Relaxed crystal structures

EuBiSb (Cmcm), relaxed in r2SCAN+rVV10:
{"group": "Cmcm", "cell": {"a": 4.706, "b": 17.164, "c": 4.445}, "sites": [["Eu", "4c", 0, 0.0991, 0.25], ["Bi", "4c", 0, 0.7454, 0.25], ["Sb", "4c", 0, 0.4402, 0.25]]}

LaYbSb (I4/mmm), relaxed in r2SCAN+rVV10:
{"group": "I4/mmm", "cell": {"a": 4.647, "c": 17.163}, "sites": [["La", "4e", 0, 0, 0.3232], ["Yb", "4c", 0, 0.5, 0], ["Sb", "4e", 0, 0, 0.1306]]}

LaSbAs (C2/m), relaxed in r2SCAN+rVV10:
{"group": "C2/m", "cell": {"a": 17.64, "b": 4.225, "c": 4.366, "beta": 95.18}, "sites": [["La", "4i", 0.099, 0, 0.2233], ["As", "4i", 0.4427, 0, 0.3191], ["Sb", "4i", 0.751, 0, 0.2427]]}
